Relaxed structures: Co(0001) on MgTiO3(0001) (ilmenite structure)

The metal film is strained to fit the substrate, and the learned potential PET-MAD placed it. DFT then relaxed the substrate's upper half and the film's two nearest planes, with the rest of the film rigid.

The substrate's slab alone (12 Mg, 36 O and 12 Ti atoms), relaxed in r2SCAN+rVV10:
60
Lattice="-7.5649 4.3676 0 -7.5649 -4.3676 0 0 0 26.7738" pbc="T T F"
Mg -12.611 1.453 5.5
Mg -7.568 1.453 5.5
Mg -2.524 1.453 5.5
O -6.908 -2.867 5.789
O -9.117 -1.325 5.79
O -4.074 -1.325 5.79
O -11.72 -0.183 5.789
O -6.676 -0.183 5.789
O -1.633 -0.183 5.789
O -9.43 1.501 5.789
O -4.386 1.501 5.789
O -6.596 3.042 5.79
Ti -10.089 -0.002 6.62
Ti -5.045 -0.002 6.62
Ti -7.567 4.366 6.62
Ti -7.566 -1.457 7.114
Ti -2.523 -1.457 7.114
Ti -5.045 2.91 7.114
O -8.286 -2.975 7.987
O -10.935 -1.322 7.987
O -5.892 -1.322 7.987
O -13.564 -0.074 7.987
O -8.52 -0.074 7.987
O -3.477 -0.074 7.987
O -10.808 1.392 7.987
O -5.765 1.392 7.987
O -8.414 3.046 7.987
Mg -5.043 -2.912 8.915
Mg -7.565 1.456 8.915
Mg -2.522 1.456 8.915
Mg -10.087 0 9.464
Mg -5.044 0 9.464
Mg -0.001 0 9.464
O -6.613 -2.841 10.415
O -9.242 -1.589 10.415
O -4.199 -1.589 10.415
O -11.886 0.061 10.415
O -6.843 0.061 10.415
O -1.799 0.061 10.415
O -9.135 1.526 10.415
O -4.091 1.526 10.415
O -6.72 2.779 10.415
Ti -7.566 -1.456 11.287
Ti -2.523 -1.456 11.287
Ti -5.044 2.911 11.287
Ti -5.044 -2.912 11.784
Ti -7.566 1.455 11.784
Ti -2.523 1.455 11.784
O -8.456 -2.732 12.611
O -11.06 -1.59 12.611
O -6.017 -1.59 12.611
O -13.268 -0.048 12.611
O -8.225 -0.048 12.611
O -3.182 -0.048 12.611
O -10.978 1.636 12.611
O -5.935 1.636 12.611
O -8.538 2.777 12.611
Mg -10.088 -0.001 12.899
Mg -5.045 -0.001 12.899
Mg -0.001 -0.001 12.899

The strained film alone (52 Co atoms), relaxed in r2SCAN+rVV10:
52
Lattice="-7.5649 4.3676 0 -7.5649 -4.3676 0 0 0 26.7738" pbc="T T F"
Co -7.888 -3.387 15.122
Co -10.215 -2.715 15.122
Co -6.142 -1.708 15.122
Co -8.469 -1.036 15.122
Co -2.068 -0.7 15.122
Co -10.797 -0.364 15.122
Co -4.396 -0.028 15.122
Co -13.125 0.308 15.122
Co -6.724 0.644 15.122
Co -9.051 1.316 15.122
Co -11.379 1.988 15.122
Co -4.978 2.324 15.122
Co -7.306 2.996 15.122
Co -5.173 -2.716 17.068
Co -7.501 -2.044 17.068
Co -9.829 -1.372 17.068
Co -3.427 -1.036 17.068
Co -12.156 -0.7 17.068
Co -5.755 -0.364 17.068
Co -14.484 -0.028 17.068
Co -8.083 0.308 17.068
Co -1.682 0.644 17.068
Co -10.41 0.98 17.068
Co -4.009 1.316 17.068
Co -6.337 1.988 17.068
Co -8.665 2.66 17.068
Co -7.889 -3.39 19.137
Co -10.216 -2.718 19.137
Co -6.143 -1.71 19.137
Co -8.471 -1.038 19.137
Co -2.07 -0.702 19.137
Co -10.798 -0.366 19.137
Co -4.397 -0.03 19.137
Co -13.126 0.306 19.137
Co -6.725 0.642 19.137
Co -9.053 1.314 19.137
Co -11.38 1.986 19.137
Co -4.979 2.322 19.137
Co -7.307 2.994 19.137
Co -5.173 -2.718 21.14
Co -7.501 -2.046 21.14
Co -9.829 -1.374 21.14
Co -3.427 -1.038 21.14
Co -12.156 -0.702 21.14
Co -5.755 -0.366 21.14
Co -14.484 -0.03 21.14
Co -8.083 0.306 21.14
Co -1.682 0.642 21.14
Co -10.41 0.978 21.14
Co -4.009 1.314 21.14
Co -6.337 1.986 21.14
Co -8.665 2.658 21.14
